Relaxed structures from a DFT study of a free-standing 0.96 nm diameter [110] nanowire of Rh (Fm-3m); 14 atoms per repeat

They can include metastable forms, forms that only their symmetry keeps from distorting, and reference structures, such as a clean host or a free molecule. Many lattices were held, and may come from another functional.

A wire (14 Rh atoms), relaxed in PBEsol:
14
Lattice="2.6902 0 0 0 19.1 0 0 -9.55 16.5411" pbc="T F F"
Rh 0 2.577 5.087
Rh 1.345 4.79 5.056
Rh 0 7.021 5.093
Rh 1.345 3.267 7.204
Rh 0 5.522 7.214
Rh 1.345 7.801 7.185
Rh 0 1.041 7.26
Rh 0 4.028 9.327
Rh 1.345 6.283 9.337
Rh 0 8.509 9.281
Rh 1.345 1.749 9.356
Rh 0 2.529 11.448
Rh 1.345 4.76 11.485
Rh 0 6.973 11.454

A wire (14 Rh atoms), relaxed in r2SCAN:
14
Lattice="2.6902 0 0 0 19.1 0 0 -9.55 16.5411" pbc="T F F"
Rh 1.345 4.797 5.029
Rh 0 2.573 5.05
Rh 0 7.042 5.065
Rh 1.345 3.243 7.188
Rh 0 5.525 7.21
Rh 1.345 7.824 7.17
Rh 0 1.004 7.269
Rh 0 4.025 9.331
Rh 0 8.546 9.272
Rh 1.345 1.726 9.371
Rh 1.345 6.307 9.354
Rh 0 2.508 11.476
Rh 1.345 4.754 11.512
Rh 0 6.977 11.491

A wire (14 Rh atoms, net moment 8.3 μB), relaxed in r2SCAN:
14
Lattice="2.6902 0 0 0 19.1 0 0 -9.55 16.5411" pbc="T F F"
Rh 1.345 4.78 4.987
Rh 0 2.538 5.076
Rh 0 7.045 5.061
Rh 0 1.018 7.226
Rh 1.345 3.273 7.208
Rh 0 5.55 7.175
Rh 1.345 7.869 7.172
Rh 1.345 6.277 9.333
Rh 0 8.532 9.315
Rh 1.345 1.681 9.369
Rh 0 4 9.366
Rh 0 2.505 11.48
Rh 0 7.012 11.465
Rh 1.345 4.77 11.554
